Relaxed structures from a DFT study of these cases:
- MoCl5 adsorbed on TiN(111), with a full layer of NH in the places of the next N
- the reaction N-H* + MoCl5 → N-MoCl4* + HCl on TiN(111), with a full layer of NH in the places of the next N

They can include metastable forms and reference structures, such as a clean host or a free molecule. Learned potentials proposed many of the starting structures, and made any amorphous part.

A slab (Cl4H11MoN48O12Ti48, net moment 1.1 μB), relaxed in r2SCAN+rVV10 with the first 48 atoms held:
124
Lattice="10.3475 0 0 -5.1737 8.9612 0 0 0 30" pbc="T T F"
O 1.725 0 6
O 6.898 0 6
O -0.862 1.494 6
O 4.312 1.494 6
O 1.725 2.987 6
O 6.898 2.987 6
O -0.862 4.481 6
O 4.312 4.481 6
O -3.449 5.974 6
O 1.725 5.974 6
O -0.862 7.468 6
O 4.312 7.468 6
Ti 3.449 0 6.95
Ti 8.623 0 6.95
Ti 0.862 1.494 6.95
Ti 6.036 1.494 6.95
Ti -1.725 2.987 6.95
Ti 3.449 2.987 6.95
Ti 0.862 4.481 6.95
Ti 6.036 4.481 6.95
Ti -1.725 5.974 6.95
Ti 3.449 5.974 6.95
Ti -4.312 7.468 6.95
Ti 0.862 7.468 6.95
N 0 0 8.169
N 5.174 0 8.169
N 2.587 1.494 8.169
N 7.761 1.494 8.169
N 0 2.987 8.169
N 5.174 2.987 8.169
N -2.587 4.481 8.169
N 2.587 4.481 8.169
N 0 5.974 8.169
N 5.174 5.974 8.169
N -2.587 7.468 8.169
N 2.587 7.468 8.169
Ti 1.725 0 9.389
Ti 6.898 0 9.389
Ti -0.862 1.494 9.389
Ti 4.312 1.494 9.389
Ti 1.725 2.987 9.389
Ti 6.898 2.987 9.389
Ti -0.862 4.481 9.389
Ti 4.312 4.481 9.389
Ti -3.449 5.974 9.389
Ti 1.725 5.974 9.389
Ti -0.862 7.468 9.389
Ti 4.312 7.468 9.389
N 8.62 0.004 10.609
N 0.867 1.494 10.61
N 6.034 1.498 10.614
N -1.719 2.987 10.611
N 3.453 2.988 10.612
N 0.868 4.481 10.612
N 6.034 4.478 10.611
N -1.725 5.97 10.611
N 3.446 5.98 10.611
N 0.861 7.472 10.609
N 6.034 7.464 10.611
N -1.726 8.958 10.611
Ti 5.17 0.01 11.839
Ti 2.601 1.496 11.838
Ti 7.755 1.501 11.838
Ti 0.008 2.988 11.828
Ti 5.175 2.989 11.834
Ti 2.599 4.48 11.84
Ti 7.752 4.471 11.837
Ti 0.003 5.977 11.817
Ti 5.17 5.964 11.839
Ti -2.591 7.462 11.827
Ti 2.582 7.478 11.83
Ti 5.172 8.96 11.816
N -0.863 1.493 13.044
N -0.86 4.48 13.042
N 1.725 5.976 13.046
N -0.862 7.469 13.045
N 4.31 7.468 13.046
N -3.45 8.959 13.043
N 6.893 0.01 13.054
N 4.316 1.502 13.06
N 1.735 2.989 13.052
N 6.89 2.987 13.06
N 4.316 4.473 13.061
N 6.892 5.966 13.052
Ti 8.623 0.003 14.294
Ti 0.865 1.49 14.286
Ti 6.052 1.467 14.279
Ti 3.416 2.99 14.29
Ti 8.622 2.985 14.292
Ti 0.866 4.482 14.296
Ti 6.051 4.512 14.289
Ti -1.721 5.972 14.286
Ti 3.449 5.977 14.284
Ti 0.863 7.47 14.293
Ti 6.035 7.466 14.296
Ti -1.72 8.96 14.293
N 0.001 0 15.348
N 2.57 1.481 15.312
N 7.778 1.496 15.335
N 0 2.986 15.344
N -2.567 4.489 15.311
N 2.572 4.485 15.335
N 0.001 5.973 15.348
N 5.178 5.989 15.337
N -2.584 7.467 15.345
N -0.009 8.948 15.337
N 2.587 7.469 15.351
N 5.172 2.993 15.658
H 2.601 1.49 16.335
H 7.755 4.467 16.334
H -0.002 0.003 16.364
H 5.221 0.014 16.356
H 7.727 1.46 16.354
H -0.004 2.979 16.361
H 2.634 4.526 16.354
H -0.002 5.978 16.364
H 5.113 5.956 16.355
H -2.577 7.466 16.362
H 2.591 7.459 16.368
Mo 5.177 2.98 17.439
Cl 6.315 1.028 18.168
Cl 4.039 4.937 18.152
Cl 3.292 1.874 18.311
Cl 7.07 4.076 18.31
